Relaxed structures: R-3m Sr2NI(10-14) on P3221 SiO2(10-10)

3 cells of Sr2NI(10-14) on 4 of SiO2(10-10), with [3-2-1-1] along [1-210]; the film is strained by −0.9% and −1.9% in the plane and +0.9% along its normal. The learned potential PET-MAD placed the film on the substrate, for up to three pairs of terminations. DFT then relaxed up to 6 Å on each side of the interface, with the rest of the substrate held and the rest of the film rigid, and the same atoms of each slab alone.

The interface (21 I, 21 N, 120 O, 60 Si and 42 Sr atoms), relaxed in r2SCAN+rVV10:
264
Lattice="-9.748 0 0 -4.874 -10.7655 0 0 0 56" pbc="T T F"
O -10.149 -6.26 6.845
O -5.275 -6.26 6.845
O -5.275 -0.878 6.845
O -0.401 -0.878 6.845
Si -9.779 -7.012 8.096
Si -4.905 -7.012 8.096
Si -9.779 -1.629 8.096
Si -4.905 -1.629 8.096
O -10.487 -8.347 8.638
O -5.613 -8.347 8.638
O -10.487 -2.964 8.638
O -5.613 -2.964 8.638
O -8.673 -6.57 9.192
O -3.799 -6.57 9.192
O -8.673 -1.187 9.192
O -3.799 -1.187 9.192
O -12.494 -9.588 9.782
O -7.62 -9.588 9.782
O -7.62 -4.205 9.782
O -2.746 -4.205 9.782
Si -11.027 -8.972 10.028
Si -6.153 -8.972 10.028
Si -11.027 -3.589 10.028
Si -6.153 -3.589 10.028
Si -8.588 -5.385 10.304
Si -3.714 -5.385 10.304
Si -8.588 -0.003 10.304
Si -3.714 -0.003 10.304
O -10.067 -10.167 10.534
O -5.193 -10.167 10.534
O -10.067 -4.784 10.534
O -5.193 -4.784 10.534
O -11.06 -7.793 11.13
O -6.186 -7.793 11.13
O -6.186 -2.411 11.13
O -1.312 -2.411 11.13
O -8.052 -6.005 11.687
O -3.178 -6.005 11.687
O -8.052 -0.623 11.687
O -3.178 -0.623 11.687
Si -12.003 -7.187 12.291
Si -7.129 -7.187 12.291
Si -7.129 -1.804 12.291
Si -2.255 -1.804 12.291
O -12.946 -8.37 12.855
O -8.072 -8.37 12.855
O -8.072 -2.987 12.855
O -3.198 -2.987 12.855
O -11.078 -6.573 13.455
O -6.204 -6.573 13.455
O -6.204 -1.19 13.455
O -1.33 -1.19 13.455
O -10.093 -9.575 14.024
O -5.219 -9.575 14.024
O -10.093 -4.193 14.024
O -5.219 -4.193 14.024
Si -13.49 -8.971 14.25
Si -8.616 -8.971 14.25
Si -8.616 -3.588 14.25
Si -3.742 -3.588 14.25
Si -11.053 -5.383 14.55
Si -6.179 -5.383 14.55
Si -6.179 0 14.55
Si -1.305 0 14.55
O -12.53 -10.161 14.776
O -7.656 -10.161 14.776
O -7.656 -4.779 14.776
O -2.782 -4.779 14.776
O -8.641 -7.781 15.344
O -3.767 -7.781 15.344
O -8.641 -2.398 15.344
O -3.767 -2.398 15.344
O -10.51 -5.987 15.942
O -5.636 -5.987 15.942
O -5.636 -0.604 15.942
O -0.762 -0.604 15.942
Si -9.575 -7.177 16.51
Si -4.701 -7.177 16.51
Si -9.575 -1.794 16.51
Si -4.701 -1.794 16.51
O -10.51 -8.367 17.078
O -5.636 -8.367 17.078
O -10.51 -2.984 17.078
O -5.636 -2.984 17.078
O -8.641 -6.573 17.677
O -3.767 -6.573 17.677
O -8.641 -1.19 17.677
O -3.767 -1.19 17.677
O -12.53 -9.575 18.245
O -7.656 -9.575 18.245
O -7.656 -4.193 18.245
O -2.782 -4.193 18.245
Si -11.053 -8.971 18.471
Si -6.179 -8.971 18.471
Si -11.053 -3.588 18.471
Si -6.179 -3.588 18.471
Si -8.616 -5.383 18.771
Si -3.742 -5.383 18.771
Si -8.616 0 18.771
Si -3.742 0 18.771
O -10.093 -10.161 18.997
O -5.219 -10.161 18.997
O -10.093 -4.779 18.997
O -5.219 -4.779 18.997
O -11.078 -7.781 19.565
O -6.204 -7.781 19.565
O -6.204 -2.398 19.565
O -1.33 -2.398 19.565
O -8.073 -5.987 20.163
O -3.199 -5.987 20.163
O -8.073 -0.604 20.163
O -3.199 -0.604 20.163
Si -12.012 -7.177 20.731
Si -7.138 -7.177 20.731
Si -7.138 -1.794 20.731
Si -2.264 -1.794 20.731
O -12.947 -8.367 21.299
O -8.073 -8.367 21.299
O -8.073 -2.984 21.299
O -3.199 -2.984 21.299
O -11.078 -6.573 21.898
O -6.204 -6.573 21.898
O -6.204 -1.19 21.898
O -1.33 -1.19 21.898
O -10.093 -9.575 22.466
O -5.219 -9.575 22.466
O -10.093 -4.193 22.466
O -5.219 -4.193 22.466
Si -13.49 -8.971 22.692
Si -8.616 -8.971 22.692
Si -8.616 -3.588 22.692
Si -3.742 -3.588 22.692
Si -6.176 -10.75 22.974
Si -11.074 -10.749 22.966
Si -11.042 -5.414 23.024
Si -6.171 -5.383 22.99
O -12.55 -10.169 23.196
O -7.661 -10.171 23.202
O -7.651 -4.784 23.217
O -2.758 -4.751 23.248
O -3.91 -2.372 23.692
O -3.722 -7.784 23.803
O -8.615 -2.404 23.805
O -8.659 -7.816 23.874
O -0.62 -0.459 24.335
O -10.612 -6.172 24.405
O -5.578 -5.985 24.377
O -5.72 -0.553 24.383
Si -4.713 -7.229 24.946
Si -4.815 -1.778 24.867
Si -9.555 -1.708 24.921
Si -9.61 -7.278 25.102
O -10.764 -2.77 25.219
O -5.644 -8.416 25.472
O -5.779 -2.85 25.567
O -10.214 -8.687 25.739
O -3.655 -1.216 25.791
O -3.812 -6.651 26.227
O -3.108 -4.105 26.182
O -8.744 -1.225 26.218
O -8.988 -6.439 26.365
O -7.921 -4.026 26.511
Si -1.753 -3.275 26.534
O -6.613 -10.44 26.791
Si -4.003 -5.211 26.913
Si -6.437 -3.488 26.901
Si -5.762 -9.07 26.974
Si -2.964 -0.627 27.084
Si -10.391 -9.511 27.159
O -5.545 -4.903 27.152
O -11.65 -10.553 27.262
Si -8.926 -5.064 27.324
O -10.439 -4.251 27.274
O -13.996 -9.58 27.382
O -2.183 -2.062 27.594
Si -8.383 -0.318 27.558
O -9.068 -10.454 27.69
O -6.384 -8.074 28.006
O -10.514 -8.435 28.322
O -6.227 -2.72 28.275
N -8.585 -5.234 28.936
N -8.644 -0.992 29.043
Sr -12.706 -8.17 29.168
Sr -8.393 -7.749 29.155
I -3.151 -4.948 29.364
Sr -10.032 -2.908 29.367
Sr -6.502 -4.546 29.832
Sr -6.163 -0.521 29.796
I -2.78 -0.768 30.605
N -12.172 -9.533 30.975
I -5.674 -7.43 30.995
Sr -14.342 -10.409 31.135
I -7.155 -4.786 33.2
Sr -11.964 -9.056 33.302
I -5.475 -1.348 33.44
I -8.626 -8.447 33.572
Sr -10.522 -5.57 33.552
Sr -8.815 -1.996 33.785
N -14.43 -10.382 33.864
N -11.046 -3.147 34.034
N -12.716 -6.588 34.074
Sr -3.746 -4.201 34.144
Sr -2.164 -0.64 34.077
Sr -5.297 -7.8 34.17
Sr -4.678 -10.263 36.492
Sr -3.054 -6.675 36.492
Sr -1.429 -3.086 36.492
I -11.114 -9.574 36.815
N -5.426 -7.775 36.812
I -9.489 -5.985 36.815
N -3.801 -4.186 36.812
I -7.865 -2.397 36.815
N -2.176 -0.598 36.812
Sr -7.794 -8.875 37.127
Sr -6.17 -5.286 37.127
Sr -4.545 -1.698 37.127
Sr -5.476 -7.758 39.494
Sr -3.851 -4.169 39.494
Sr -2.227 -0.581 39.494
I -13.536 -10.657 39.816
N -7.848 -8.858 39.813
I -11.912 -7.068 39.816
N -6.224 -5.269 39.813
I -10.287 -3.48 39.816
N -4.599 -1.681 39.813
Sr -10.217 -9.958 40.129
Sr -8.592 -6.369 40.129
Sr -6.967 -2.781 40.129
Sr -7.898 -8.841 42.495
Sr -6.274 -5.252 42.495
Sr -4.649 -1.664 42.495
N -10.271 -9.941 42.814
I -4.586 -8.151 42.818
N -8.646 -6.352 42.814
I -2.961 -4.563 42.818
N -7.021 -2.764 42.814
I -1.337 -0.974 42.818
Sr -11.014 -7.452 43.13
Sr -9.39 -3.864 43.13
Sr -7.765 -0.275 43.13
Sr -10.333 -9.914 45.529
Sr -8.708 -6.325 45.529
Sr -7.084 -2.736 45.529
I -7.068 -9.201 45.84
N -11.049 -7.437 45.781
I -5.443 -5.613 45.84
N -9.425 -3.848 45.781
I -3.818 -2.024 45.84
N -7.8 -0.26 45.781
Sr -13.457 -8.518 46.019
Sr -11.832 -4.93 46.019
Sr -10.208 -1.341 46.019
Sr -11.183 -7.377 48.437
Sr -9.558 -3.789 48.437
Sr -7.934 -0.2 48.437
N -3.854 -8.457 48.498
N -2.229 -4.869 48.498
N -0.605 -1.28 48.498
Sr -6.063 -9.632 48.977
Sr -4.438 -6.043 48.977
Sr -2.813 -2.455 48.977
I -9.523 -10.267 49.168
I -7.898 -6.678 49.168
I -6.273 -3.09 49.168

The strained slab of R-3m Sr2NI(10-14) alone (21 I, 21 N and 42 Sr atoms), relaxed in r2SCAN+rVV10:
84
Lattice="-9.748 0 0 -4.874 -10.7655 0 0 0 32" pbc="T T F"
I -5.971 -7.878 6.639
I -7.595 -4.29 6.643
I -9.223 -0.702 6.639
Sr -9.427 -7.243 6.841
Sr -11.053 -3.655 6.838
Sr -2.936 -0.068 6.833
N -10.011 -9.658 7.322
N -11.635 -6.072 7.322
N -3.514 -2.482 7.322
Sr -12.432 -8.577 7.379
Sr -4.311 -4.989 7.385
Sr -5.939 -1.402 7.39
Sr -10.152 -9.715 9.799
Sr -11.777 -6.128 9.798
Sr -3.652 -2.54 9.798
I -6.798 -10.393 9.972
N -12.563 -8.63 10.041
I -8.422 -6.805 9.975
N -4.44 -5.041 10.042
I -10.049 -3.216 9.974
N -6.067 -1.453 10.041
Sr -5.154 -7.518 10.298
Sr -6.781 -3.929 10.296
Sr -8.405 -0.34 10.294
Sr -12.593 -8.643 12.685
Sr -4.469 -5.055 12.685
Sr -6.094 -1.466 12.685
I -9.28 -9.333 13.008
N -5.217 -7.543 13.004
I -10.905 -5.744 13.008
N -6.842 -3.954 13.004
I -2.782 -2.156 13.008
N -8.466 -0.366 13.004
Sr -5.961 -10.032 13.32
Sr -7.585 -6.443 13.32
Sr -9.21 -2.855 13.32
Sr -5.267 -7.56 15.686
Sr -6.892 -3.972 15.686
Sr -8.516 -0.383 15.686
N -6.015 -10.049 16.006
I -11.703 -8.25 16.009
N -7.639 -6.46 16.006
I -3.579 -4.661 16.009
N -9.264 -2.872 16.006
I -5.204 -1.073 16.009
Sr -8.383 -8.949 16.322
Sr -10.008 -5.36 16.322
Sr -1.885 -1.772 16.322
Sr -6.065 -10.066 18.688
Sr -7.689 -6.477 18.688
Sr -9.314 -2.889 18.688
I -12.501 -10.755 19.011
N -8.437 -8.966 19.007
I -4.377 -7.167 19.011
N -10.062 -5.377 19.007
I -6.002 -3.578 19.011
N -1.939 -1.789 19.007
Sr -10.806 -7.866 19.323
Sr -2.682 -4.277 19.323
Sr -4.307 -0.689 19.323
Sr -8.499 -8.993 21.722
Sr -10.124 -5.404 21.722
Sr -2.001 -1.816 21.722
I -5.234 -9.705 22.033
N -10.841 -7.881 21.974
I -6.859 -6.117 22.033
N -2.717 -4.293 21.974
I -8.483 -2.528 22.033
N -4.342 -0.704 21.974
Sr -11.624 -10.388 22.212
Sr -3.5 -6.8 22.212
Sr -5.125 -3.211 22.212
Sr -10.974 -7.941 24.63
Sr -2.851 -4.352 24.63
Sr -4.476 -0.764 24.63
N -11.768 -10.449 24.691
N -3.645 -6.861 24.691
N -5.27 -3.272 24.691
Sr -4.229 -9.275 25.17
Sr -5.854 -5.686 25.17
Sr -7.479 -2.098 25.17
I -7.689 -8.64 25.361
I -9.314 -5.051 25.361
I -1.191 -1.463 25.361

The interface (21 I, 21 N, 120 O, 60 Si and 42 Sr atoms), relaxed in r2SCAN+rVV10:
264
Lattice="-9.748 0 0 -4.874 -10.7655 0 0 0 53.76" pbc="T T F"
O -8.764 -6.82 6.695
O -3.89 -6.82 6.695
O -8.764 -1.437 6.695
O -3.89 -1.437 6.695
O -11.87 -10.005 6.934
O -6.995 -10.005 6.934
O -6.995 -4.622 6.934
O -2.122 -4.622 6.934
Si -8.28 -5.601 7.484
Si -3.406 -5.601 7.484
Si -8.28 -0.218 7.484
Si -3.406 -0.218 7.484
Si -10.784 -9.182 7.702
Si -5.91 -9.182 7.702
Si -10.784 -3.799 7.702
Si -5.91 -3.799 7.702
O -9.342 -9.734 7.791
O -4.468 -9.734 7.791
O -9.342 -4.351 7.791
O -4.468 -4.351 7.791
O -11.064 -7.964 8.647
O -6.19 -7.964 8.647
O -6.19 -2.581 8.647
O -1.316 -2.581 8.647
O -7.778 -5.902 9.049
O -2.904 -5.902 9.049
O -7.778 -0.52 9.049
O -2.904 -0.52 9.049
Si -11.986 -7.179 9.744
Si -7.112 -7.179 9.744
Si -7.112 -1.796 9.744
Si -2.238 -1.796 9.744
O -12.996 -8.296 10.319
O -8.122 -8.296 10.319
O -8.122 -2.913 10.319
O -3.248 -2.913 10.319
O -11.05 -6.605 10.93
O -6.176 -6.605 10.93
O -6.176 -1.223 10.93
O -1.302 -1.223 10.93
O -10.09 -9.585 11.454
O -5.216 -9.585 11.454
O -10.09 -4.202 11.454
O -5.216 -4.202 11.454
Si -13.493 -8.963 11.698
Si -8.619 -8.963 11.698
Si -8.619 -3.581 11.698
Si -3.745 -3.581 11.698
Si -11.053 -5.383 11.999
Si -6.179 -5.383 11.999
Si -6.179 0 11.999
Si -1.305 0 11.999
O -12.53 -10.161 12.225
O -7.656 -10.161 12.225
O -7.656 -4.779 12.225
O -2.782 -4.779 12.225
O -8.641 -7.781 12.793
O -3.767 -7.781 12.793
O -8.641 -2.398 12.793
O -3.767 -2.398 12.793
O -10.51 -5.987 13.391
O -5.636 -5.987 13.391
O -5.636 -0.604 13.391
O -0.762 -0.604 13.391
Si -9.575 -7.177 13.96
Si -4.701 -7.177 13.96
Si -9.575 -1.794 13.96
Si -4.701 -1.794 13.96
O -10.51 -8.367 14.528
O -5.636 -8.367 14.528
O -10.51 -2.984 14.528
O -5.636 -2.984 14.528
O -8.641 -6.573 15.126
O -3.767 -6.573 15.126
O -8.641 -1.19 15.126
O -3.767 -1.19 15.126
O -12.53 -9.575 15.694
O -7.656 -9.575 15.694
O -7.656 -4.193 15.694
O -2.782 -4.193 15.694
Si -11.053 -8.971 15.92
Si -6.179 -8.971 15.92
Si -11.053 -3.588 15.92
Si -6.179 -3.588 15.92
Si -8.616 -5.383 16.22
Si -3.742 -5.383 16.22
Si -8.616 0 16.22
Si -3.742 0 16.22
O -10.093 -10.161 16.446
O -5.219 -10.161 16.446
O -10.093 -4.779 16.446
O -5.219 -4.779 16.446
O -11.078 -7.781 17.014
O -6.204 -7.781 17.014
O -6.204 -2.398 17.014
O -1.33 -2.398 17.014
O -8.073 -5.987 17.613
O -3.199 -5.987 17.613
O -8.073 -0.604 17.613
O -3.199 -0.604 17.613
Si -12.012 -7.177 18.181
Si -7.138 -7.177 18.181
Si -7.138 -1.794 18.181
Si -2.264 -1.794 18.181
O -12.947 -8.367 18.749
O -8.073 -8.367 18.749
O -8.073 -2.984 18.749
O -3.199 -2.984 18.749
O -11.078 -6.573 19.347
O -6.204 -6.573 19.347
O -6.204 -1.19 19.347
O -1.33 -1.19 19.347
O -10.093 -9.575 19.915
O -5.219 -9.575 19.915
O -10.093 -4.193 19.915
O -5.219 -4.193 19.915
Si -13.49 -8.971 20.141
Si -8.616 -8.971 20.141
Si -8.616 -3.588 20.141
Si -3.742 -3.588 20.141
Si -11.053 -5.383 20.441
Si -6.179 -5.383 20.441
Si -6.179 0 20.441
Si -1.305 0 20.441
O -12.53 -10.161 20.667
O -7.656 -10.161 20.667
O -7.656 -4.779 20.667
O -2.782 -4.779 20.667
O -8.641 -7.781 21.235
O -3.767 -7.781 21.235
O -8.641 -2.398 21.235
O -3.767 -2.398 21.235
O -5.686 -6.037 21.829
O -10.48 -5.947 21.836
O -5.633 -0.593 21.832
O -0.729 -0.609 21.831
Si -4.782 -7.265 22.357
Si -9.566 -7.152 22.385
Si -9.58 -1.811 22.446
Si -4.754 -1.831 22.377
O -5.688 -8.549 22.783
O -5.71 -3.073 22.777
O -10.506 -8.317 22.969
O -10.617 -2.884 23.107
O -3.937 -6.731 23.61
O -8.681 -6.623 23.62
O -8.63 -1.282 23.642
O -3.94 -1.281 23.66
O -2.894 -4.357 23.843
O -7.793 -4.246 23.935
O -7.58 -9.813 24.118
O -12.521 -9.222 24.229
Si -6.213 -8.991 24.235
Si -6.317 -3.604 24.175
Si -10.987 -8.754 24.432
Si -11.27 -3.659 24.367
Si -3.912 -5.406 24.527
Si -8.736 -5.351 24.623
O -5.404 -4.822 24.698
Si -3.824 -0.054 24.709
O -10.255 -4.855 24.845
O -10.098 -10.029 24.921
O -6.358 -7.569 25.031
O -5.172 -9.844 25.135
O -6.614 -2.278 25.073
Si -8.165 -1.716 25.152
Si -13.371 -9.636 25.535
O -10.985 -7.567 25.566
O -1.963 -2.822 25.684
O -3.378 -5.906 25.977
O -9.077 -2.681 25.959
O -7.899 -0.304 25.994
O -8.149 -5.93 26.063
Si -7.359 -7.344 26.25
O -3.453 -0.695 26.163
O -4.543 -3.093 26.508
O -8.203 -8.569 26.715
O -13.103 -8.501 26.675
Si -12.159 -7.074 26.663
Si -3.183 -2.303 26.715
Sr -5.948 -1.032 27.555
Sr -10.255 -3.458 27.798
N -11.75 -6.547 28.18
Sr -4.031 -4.711 28.258
N -2.723 -2.327 28.324
Sr -7.667 -10.474 28.413
I -5.93 -7.387 28.44
Sr -9.49 -7.537 28.484
I -7.145 -3.871 28.799
I -9.314 -0.576 28.85
N -10.112 -9.811 28.985
Sr -12.484 -8.823 29.263
Sr -3.761 -2.55 31.307
Sr -10.153 -9.941 31.475
Sr -11.862 -6.125 31.521
I -10.136 -3.295 31.531
I -8.494 -6.842 31.593
I -6.833 -10.396 31.707
N -12.581 -8.582 31.788
N -4.307 -5.016 31.847
N -5.981 -1.513 32.032
Sr -5.167 -7.501 32.115
Sr -6.738 -3.921 32.066
Sr -8.365 -0.445 32.109
Sr -12.566 -8.662 34.439
Sr -4.443 -5.074 34.439
Sr -6.067 -1.485 34.439
I -9.254 -9.352 34.762
N -5.191 -7.562 34.758
I -10.879 -5.763 34.762
N -6.815 -3.973 34.758
I -2.755 -2.175 34.762
N -8.44 -0.385 34.758
Sr -5.934 -10.051 35.074
Sr -7.559 -6.462 35.074
Sr -9.184 -2.874 35.074
Sr -5.241 -7.579 37.441
Sr -6.865 -3.991 37.441
Sr -8.49 -0.402 37.441
N -5.988 -10.068 37.76
I -11.676 -8.269 37.764
N -7.613 -6.479 37.76
I -3.553 -4.68 37.764
N -9.238 -2.89 37.76
I -5.178 -1.092 37.764
Sr -8.357 -8.968 38.076
Sr -9.981 -5.379 38.076
Sr -1.858 -1.791 38.076
Sr -6.038 -10.085 40.442
Sr -7.663 -6.496 40.442
Sr -9.288 -2.908 40.442
N -8.411 -8.985 40.761
I -4.351 -7.186 40.765
N -10.035 -5.396 40.761
I -5.975 -3.597 40.765
N -1.912 -1.808 40.761
I -7.6 -0.009 40.765
Sr -10.779 -7.885 41.077
Sr -2.656 -4.296 41.077
Sr -4.28 -0.708 41.077
Sr -8.473 -9.012 43.476
Sr -10.098 -5.423 43.476
Sr -1.974 -1.835 43.476
N -10.814 -7.9 43.728
N -2.691 -4.312 43.728
N -4.315 -0.723 43.728
I -5.207 -9.724 43.787
I -6.832 -6.136 43.787
I -8.457 -2.547 43.787
Sr -11.597 -10.407 43.966
Sr -3.474 -6.819 43.966
Sr -5.098 -3.23 43.966
N -11.742 -10.468 46.445
Sr -10.948 -7.96 46.384
N -3.619 -6.88 46.445
Sr -2.824 -4.371 46.384
N -5.243 -3.291 46.445
Sr -4.449 -0.782 46.384
Sr -13.951 -9.293 46.924
Sr -5.828 -5.705 46.924
Sr -7.452 -2.116 46.924
I -7.663 -8.659 47.115
I -9.287 -5.07 47.115
I -1.164 -1.482 47.115
